Relaxed surfaces of YNiGe2 (Cmcm)

Miller indices refer to the conventional cell with roughly a = 4.1 Å, b = 16.5 Å, c = 4.0 Å. A slab's termination, or an adsorbate's site, needn't be the most stable one. Unless it was free, the lattice is the bulk crystal's, which may come from another functional.

A (131) slab (12 Ge, 6 Ni and 6 Y atoms), relaxed in RPBE:
24
Lattice="5.9235 0 0 1.5725 9.5314 0 0 0 22.0374" pbc="T T F"
Ni 5.096 4.281 8.006
Ge 0.812 2.59 8.223
Ge 6.792 8.318 8.151
Ge 3.4 2.651 8.251
Ge 4.982 6.574 8.316
Y 2.06 5.469 8.429
Y 3.689 9.372 8.739
Ni 5.027 0.978 9.005
Ni 2.109 3.039 10.386
Ge 3.762 6.995 10.656
Y 5.068 4.116 10.757
Ge 0.553 1.317 11.001
Ge 3.676 1.315 11.037
Y 6.657 8.047 11.281
Ge 2.04 5.169 11.382
Ni 3.692 9.124 11.651
Ni 5.125 1.654 13.032
Y 2.113 2.791 13.299
Y 3.741 6.694 13.609
Ge 6.743 5.589 13.721
Ge 3.417 0.042 13.814
Ge 2.401 9.513 13.786
Ge 4.933 3.845 13.886
Ni 6.629 7.882 14.032

A (131) slab with H added as an adsorbate (12 Ge, 1 H, 6 Ni and 6 Y atoms), relaxed in RPBE with the first 13 atoms held:
25
Lattice="5.9235 0 0 1.5725 9.5314 0 0 0 22.0374" pbc="T T F"
Ni 5.096 4.281 6.756
Ge 6.792 8.318 6.901
Ge 0.812 2.59 6.973
Ge 3.4 2.651 7.001
Ge 4.982 6.574 7.066
Y 2.06 5.469 7.179
Y 3.689 9.372 7.489
Ni 5.027 0.978 7.755
Ni 2.109 3.039 9.136
Ge 3.762 6.995 9.406
Y 5.068 4.116 9.507
Ge 0.553 1.317 9.751
Ge 3.676 1.315 9.787
Y 6.657 8.056 10.021
Ge 2.065 5.163 10.121
Ni 3.687 9.115 10.447
Ni 5.163 1.717 11.751
Y 2.103 2.794 12.058
Ge 6.75 5.6 12.409
Y 3.729 6.695 12.419
Ge 3.43 0.142 12.499
Ge 4.933 3.871 12.64
Ge 2.288 9.472 12.564
Ni 6.433 7.854 12.94
H 5.23 7.579 13.894

A (131) slab with H added as an adsorbate (12 Ge, 1 H, 6 Ni and 6 Y atoms), relaxed in RPBE with the first 13 atoms held:
25
Lattice="5.9235 0 0 1.5725 9.5314 0 0 0 22.0374" pbc="T T F"
Ni 5.096 4.281 6.756
Ge 6.792 8.318 6.901
Ge 0.812 2.59 6.973
Ge 3.4 2.651 7.001
Ge 4.982 6.574 7.066
Y 2.06 5.469 7.179
Y 3.689 9.372 7.489
Ni 5.027 0.978 7.755
Ni 2.109 3.039 9.136
Ge 3.762 6.995 9.406
Y 5.068 4.116 9.507
Ge 0.553 1.317 9.751
Ge 3.676 1.315 9.787
Y 6.648 8.048 10.04
Ge 2.038 5.163 10.129
Ni 3.677 9.14 10.436
Ni 5.161 1.656 11.828
Y 2.136 2.756 12.03
Y 3.756 6.626 12.367
Ge 6.772 5.527 12.508
Ge 3.428 0.038 12.626
Ge 4.886 3.883 12.597
Ge 2.417 9.303 12.557
Ni 6.549 7.812 12.791
H 0.375 1.514 12.987

A (131) slab with H added as an adsorbate (12 Ge, 1 H, 6 Ni and 6 Y atoms), relaxed in RPBE with the first 13 atoms held:
25
Lattice="5.9235 0 0 1.5725 9.5314 0 0 0 22.0374" pbc="T T F"
Ni 5.096 4.281 6.756
Ge 6.792 8.318 6.901
Ge 0.812 2.59 6.973
Ge 3.4 2.651 7.001
Ge 4.982 6.574 7.066
Y 2.06 5.469 7.179
Y 3.689 9.372 7.489
Ni 5.027 0.978 7.755
Ni 2.109 3.039 9.136
Ge 3.762 6.995 9.406
Y 5.068 4.116 9.507
Ge 0.553 1.317 9.751
Ge 3.676 1.315 9.787
Y 6.652 8.042 10.035
Ge 2.04 5.176 10.125
Ni 3.707 9.126 10.389
Ni 5.164 1.665 11.864
Y 2.09 2.788 12.031
Y 3.734 6.702 12.369
Ge 6.782 5.59 12.511
Ge 2.408 9.422 12.489
Ge 3.385 0.067 12.603
Ge 4.848 3.941 12.614
Ni 6.573 7.885 12.782
H 5.858 2.443 13.089

A (131) slab with H added as an adsorbate (12 Ge, 1 H, 6 Ni and 6 Y atoms), relaxed in RPBE with the first 13 atoms held:
25
Lattice="5.9235 0 0 1.5725 9.5314 0 0 0 22.0374" pbc="T T F"
Ni 5.096 4.281 6.756
Ge 6.792 8.318 6.901
Ge 0.812 2.59 6.973
Ge 3.4 2.651 7.001
Ge 4.982 6.574 7.066
Y 2.06 5.469 7.179
Y 3.689 9.372 7.489
Ni 5.027 0.978 7.755
Ni 2.109 3.039 9.136
Ge 3.762 6.995 9.406
Y 5.068 4.116 9.507
Ge 0.553 1.317 9.751
Ge 3.676 1.315 9.787
Y 6.669 8.05 10.023
Ge 1.977 5.203 10.091
Ni 3.698 9.131 10.393
Ni 5.129 1.632 11.765
Y 2.129 2.798 12.006
Y 3.798 6.74 12.328
Ge 0.86 0.01 12.539
Ge 0.995 5.632 12.497
Ge 3.433 0.062 12.553
Ge 5.015 3.843 12.664
Ni 6.66 7.919 12.776
H 5.085 3.88 14.242
